Relaxed crystal structures

Na3NiF6 (P21/c), relaxed in r2SCAN:
{"group": "P2_1/n", "cell": {"a": 5.371, "b": 5.736, "c": 7.695, "beta": 91.47}, "sites": [["Ni", "2a", 0, 0, 0], ["Na", "2d", 0, 0, 0.5], ["Na", "4e", 0.5252, 0.934, 0.2434], ["F", "4e", 0.1176, 0.0554, 0.2197], ["F", "4e", 0.7238, 0.1721, 0.0433], ["F", "4e", 0.178, 0.2829, 0.9209]]}

NaNiO2 (C2/c), relaxed in r2SCAN:
{"group": "C2/c", "cell": {"a": 4.964, "b": 3.008, "c": 10.858, "beta": 106.71}, "sites": [["Ni", "4a", 0, 0, 0], ["Na", "4e", 0, 0.5306, 0.25], ["O", "8f", 0.2416, 0.53, 0.0977]]}

Na2NiBr4 (Pbam), relaxed in r2SCAN:
{"group": "Pbam", "cell": {"a": 7.268, "b": 12.43, "c": 3.914}, "sites": [["Ni", "2a", 0, 0, 0], ["Na", "4h", 0.0883, 0.3202, 0.5], ["Br", "4h", 0.2294, 0.0442, 0.5], ["Br", "4g", 0.3849, 0.3084, 0]]}

Na2AgNiF6 (P21/c), relaxed in r2SCAN:
{"group": "P2_1/c", "cell": {"a": 8.39, "b": 5.334, "c": 5.632, "beta": 93.48}, "sites": [["Ag", "2c", 0, 0.5, 0], ["Ni", "2d", 0.5, 0.5, 0], ["Na", "4e", 0.2842, 0.9869, 0.0539], ["F", "4e", 0.2792, 0.1106, 0.4414], ["F", "4e", 0.0763, 0.6735, 0.32], ["F", "4e", 0.447, 0.6985, 0.291]]}

Na4Ni3AuF12 (P21/c), relaxed in r2SCAN:
{"group": "P2_1/n", "cell": {"a": 15.613, "b": 5.429, "c": 5.653, "beta": 88.97}, "sites": [["Au", "2c", 0, 0.5, 0], ["Ni", "2d", 0, 0, 0.5], ["Ni", "4e", 0.2539, 0.5188, -0.0012], ["Na", "4e", 0.1249, 0.9892, 0.0766], ["Na", "4e", 0.1404, 0.5247, 0.5625], ["F", "4e", 0.1249, 0.1262, 0.4768], ["F", "4e", 0.1349, 0.401, 0.9619], ["F", "4e", 0.0467, 0.7168, 0.3481], ["F", "4e", 0.0238, 0.84, 0.8135], ["F", "4e", 0.2276, 0.7257, 0.2886], ["F", "4e", 0.2223, 0.8145, 0.7968]]}

Na4CuNi2MnF12 (Cc), relaxed in r2SCAN:
{"group": "Cc", "cell": {"a": 11.131, "b": 10.98, "c": 7.807, "beta": 88.23}, "sites": [["Cu", "4a", 0.0037, -0.0006, -0.0005], ["Mn", "4a", 0.2529, 0.7486, 0.0003], ["Ni", "4a", 0.2496, 0.2519, -0.0005], ["Ni", "4a", 0.4998, 0.0015, -0.0024], ["Na", "4a", 0.2786, -0.001, 0.2772], ["Na", "4a", 0.5262, 0.7532, 0.2771], ["Na", "4a", 0.5302, 0.2499, 0.2822], ["Na", "4a", 0.7848, 0.0023, 0.2778], ["F", "4a", 0.142, 0.8974, 0.9486], ["F", "4a", 0.3567, 0.5962, 0.0365], ["F", "4a", 0.3464, 0.0981, 0.038], ["F", "4a", 0.6454, 0.8996, 0.9441], ["F", "4a", 0.0992, 0.1617, 0.043], ["F", "4a", 0.3907, 0.3493, 0.9343], ["F", "4a", 0.3964, 0.8587, 0.9419], ["F", "4a", 0.5953, 0.1507, 0.0398], ["F", "4a", 0.9955, 0.9511, 0.2478], ["F", "4a", 0.2402, 0.7984, 0.2514], ["F", "4a", 0.2451, 0.3012, 0.2466], ["F", "4a", 0.4916, 0.9536, 0.2462]]}
